Relaxed structures: P63/mmc YSF(0001) on R-3c Al2O3(0001)

4 cells of YSF(0001) on 3 of Al2O3(0001), with [11-20] along [10-10]; the film is strained by +2.1% and +2.1% in the plane and −1.1% along its normal. The learned potential PET-MAD placed the film on the substrate, for up to three pairs of terminations. DFT then relaxed up to 6 Å on each side of the interface, with the rest of the substrate held and the rest of the film rigid, and the same atoms of each slab alone.

The interface (48 Al, 24 F, 72 O, 24 S and 24 Y atoms), relaxed in r2SCAN+rVV10:
192
Lattice="0 8.2256 0 -7.1236 -4.1128 0 0 0 56" pbc="T T F"
Al -2.374 -1.37 6.878
Al -4.748 2.742 6.878
Al 0.001 2.742 6.878
O -6.32 -2.845 7.07
O -4.053 -1.332 7.07
O -6.249 0.062 7.07
O -1.5 0.062 7.07
O -3.945 1.268 7.07
O -6.427 2.781 7.07
O -1.678 2.781 7.07
O -3.874 4.175 7.07
O -1.571 5.381 7.07
Al -2.374 1.37 7.953
Al -4.749 5.483 7.953
Al 0 5.483 7.953
Al -4.749 0 8.216
Al 0 0 8.216
Al -2.374 4.112 8.216
O -5.489 -1.463 9.216
O -3.112 0.089 9.217
O -5.646 1.371 9.218
O -0.896 1.371 9.218
O -3.115 2.649 9.216
O -5.486 4.202 9.217
O -0.737 4.202 9.217
O -3.271 5.484 9.218
O -0.74 6.762 9.216
Al -4.749 2.741 10.092
Al 0 2.741 10.092
Al -2.374 6.854 10.092
Al -4.749 -2.742 10.549
Al -2.375 1.371 10.549
Al 0 5.484 10.549
O -6.396 -2.631 11.394
O -3.829 -1.371 11.394
O -6.396 -0.111 11.394
O -1.647 -0.111 11.394
O -4.022 1.482 11.394
O -6.203 2.742 11.394
O -1.454 2.742 11.394
O -4.022 4.001 11.394
O -1.647 5.595 11.394
Al -4.749 0 12.232
Al 0 0 12.232
Al -2.374 4.113 12.232
Al -2.374 -1.371 12.715
Al -4.749 2.742 12.715
Al 0 2.742 12.715
O -5.476 -1.259 13.553
O -3.295 0 13.553
O -5.476 1.26 13.553
O -0.727 1.259 13.553
O -3.102 2.853 13.553
O -5.669 4.113 13.553
O -0.92 4.113 13.553
O -3.102 5.372 13.553
O -0.727 6.966 13.553
Al -4.749 -2.742 14.391
Al -2.374 1.371 14.391
Al 0 5.484 14.391
Al -4.749 0 14.874
Al 0 0 14.874
Al -2.374 4.113 14.874
O -6.203 -2.742 15.712
O -4.022 -1.482 15.712
O -6.396 0.111 15.712
O -1.647 0.111 15.712
O -3.829 1.371 15.712
O -6.396 2.63 15.712
O -1.647 2.631 15.712
O -4.022 4.224 15.712
O -1.454 5.484 15.712
Al -2.374 -1.371 16.55
Al -4.749 2.742 16.55
Al 0 2.742 16.55
Al -4.749 -2.742 17.032
Al -2.374 1.371 17.032
Al 0 5.484 17.032
O -5.669 -1.371 17.87
O -3.102 -0.111 17.87
O -5.476 1.482 17.87
O -0.727 1.482 17.87
O -3.295 2.742 17.87
O -5.476 4.001 17.87
O -0.727 4.001 17.87
O -3.102 5.595 17.87
O -0.92 6.855 17.87
Al -4.751 -0.001 18.703
Al 0 0 18.708
Al -2.371 4.111 18.719
Al -2.38 -1.365 19.187
Al -4.735 2.746 19.183
Al -0.005 2.722 19.191
O -6.377 -2.867 20.026
O -4.016 -1.288 20.032
O -6.218 -0.002 20.016
O -6.375 2.82 20.041
O -1.648 5.38 20.05
O -1.465 -0.011 20.053
O -4.028 1.282 20.064
O -1.642 2.838 20.058
O -3.837 4.132 20.06
Al -0.003 5.456 20.914
Al -4.748 5.482 21.026
Al -2.368 1.373 21.065
Al -4.757 -0.045 21.294
Al -7.1 4.105 21.3
Al -2.383 4.125 21.341
O -5.468 -1.459 22.139
O -3.209 0.119 22.173
O -5.685 1.243 22.235
O -0.861 1.27 22.201
O -3.08 2.718 22.212
O -5.505 4.186 22.201
O -0.765 4.184 22.191
O -0.669 6.743 22.162
O -3.23 5.465 22.313
Al -4.749 2.662 22.534
Al -2.352 -1.266 22.642
Al -7.111 -1.449 22.668
Y -0.143 5.389 24.085
F -6.845 -0.962 24.309
F -5.154 2.722 24.276
F -1.847 6.932 24.302
F -2.079 4.452 24.576
Y -4.15 4.777 24.845
S -6.629 -3.417 26.504
S -3.428 -1.485 26.62
S -3.345 2.904 26.706
S -6.849 0.841 26.768
Y -2.085 0.73 27.849
Y -5.697 -1.318 28.072
Y -5.647 2.821 28.179
Y -2.092 4.855 28.187
S -4.38 0.709 29.432
S -0.956 2.696 29.434
S -4.489 4.901 29.53
S -0.968 7.013 29.456
F -6.853 -3.377 32.198
F -5.666 -1.32 32.195
F -3.291 -1.32 32.198
F -6.853 0.736 32.198
Y -4.478 0.737 32.197
F -2.104 0.736 32.195
F -5.666 2.792 32.195
F -3.291 2.793 32.198
Y -0.916 2.793 32.197
Y -4.478 4.849 32.197
F -2.104 4.849 32.195
Y -0.916 6.906 32.197
S -4.479 0.736 34.928
S -0.918 2.792 34.928
S -4.479 4.848 34.928
S -0.918 6.905 34.928
Y -5.666 -1.321 36.328
Y -2.104 0.735 36.328
Y -5.666 2.792 36.328
Y -2.104 4.848 36.328
S -6.852 -3.378 37.727
S -3.291 -1.322 37.727
S -6.852 0.735 37.727
S -3.291 2.791 37.727
Y -6.853 -3.376 40.458
F -5.666 -1.32 40.462
Y -3.291 -1.32 40.458
Y -6.853 0.736 40.458
F -4.479 0.736 40.455
F -2.104 0.736 40.462
F -5.666 2.793 40.462
Y -3.291 2.793 40.458
F -0.917 2.792 40.455
F -4.479 4.849 40.455
F -2.104 4.849 40.462
F -0.917 6.905 40.455
S -6.852 -3.377 43.189
S -3.291 -1.321 43.189
S -6.852 0.736 43.189
S -3.291 2.792 43.189
Y -2.107 0.744 44.456
Y -5.669 2.8 44.456
Y -5.663 -1.334 44.724
Y -2.101 4.835 44.724
S -4.443 0.841 46.042
S -0.944 2.675 46.045
S -4.506 4.732 46.045
S -0.881 7.01 46.042
Y -1.497 0.639 48.095
Y -5.059 2.696 48.095
F -3.018 2.198 48.679
F -6.58 4.254 48.679
F -2.536 -0.723 49.073
F -6.098 1.333 49.073

The strained slab of P63/mmc YSF(0001) alone (24 F, 24 S and 24 Y atoms), relaxed in r2SCAN+rVV10:
72
Lattice="0 8.2256 0 -7.1236 -4.1128 0 0 0 38.4" pbc="T T F"
F -5.295 -0.659 6.533
F -1.741 5.518 6.53
F -2.354 0.334 6.874
F -5.917 2.386 6.871
Y -4.439 0.834 7.488
Y -0.877 7.005 7.488
S -3.272 -1.265 9.34
S -6.834 0.791 9.339
S -6.949 -3.52 9.446
S -3.387 2.649 9.446
Y -5.726 -1.402 10.718
Y -2.164 4.767 10.717
Y -2.14 0.696 10.941
Y -5.702 2.752 10.941
S -4.566 0.607 12.247
S -0.923 2.803 12.2
S -4.485 4.859 12.2
S -1.004 6.776 12.247
F -6.893 -3.429 14.958
F -5.706 -1.373 14.954
F -3.331 -1.373 14.958
F -6.893 0.683 14.958
Y -4.518 0.684 14.956
F -2.144 0.683 14.954
F -5.706 2.74 14.954
F -3.331 2.74 14.958
Y -0.956 2.74 14.956
Y -4.518 4.797 14.956
F -2.144 4.796 14.954
Y -0.956 6.853 14.956
S -4.52 0.683 17.687
S -0.958 2.739 17.687
S -4.52 4.796 17.687
S -0.958 6.852 17.687
Y -5.706 -1.374 19.087
Y -2.144 0.682 19.087
Y -5.706 2.739 19.087
Y -2.144 4.795 19.087
S -6.893 -3.431 20.486
S -3.331 -1.375 20.486
S -6.893 0.682 20.486
S -3.331 2.738 20.486
Y -6.893 -3.429 23.218
F -5.706 -1.373 23.221
Y -3.331 -1.373 23.218
Y -6.893 0.684 23.218
F -4.519 0.683 23.215
F -2.144 0.683 23.221
F -5.706 2.74 23.221
Y -3.331 2.74 23.218
F -0.957 2.74 23.215
F -4.519 4.796 23.215
F -2.144 4.796 23.221
F -0.957 6.853 23.215
S -6.893 -3.43 25.949
S -3.331 -1.373 25.949
S -6.893 0.683 25.949
S -3.331 2.739 25.949
Y -2.148 0.691 27.216
Y -5.709 2.748 27.216
Y -5.703 -1.387 27.483
Y -2.141 4.782 27.483
S -4.483 0.788 28.801
S -0.984 2.623 28.804
S -4.546 4.679 28.804
S -0.921 6.957 28.801
Y -1.538 0.587 30.855
Y -5.099 2.643 30.855
F -3.058 2.145 31.438
F -6.62 4.201 31.438
F -2.577 -0.776 31.833
F -6.138 1.281 31.833
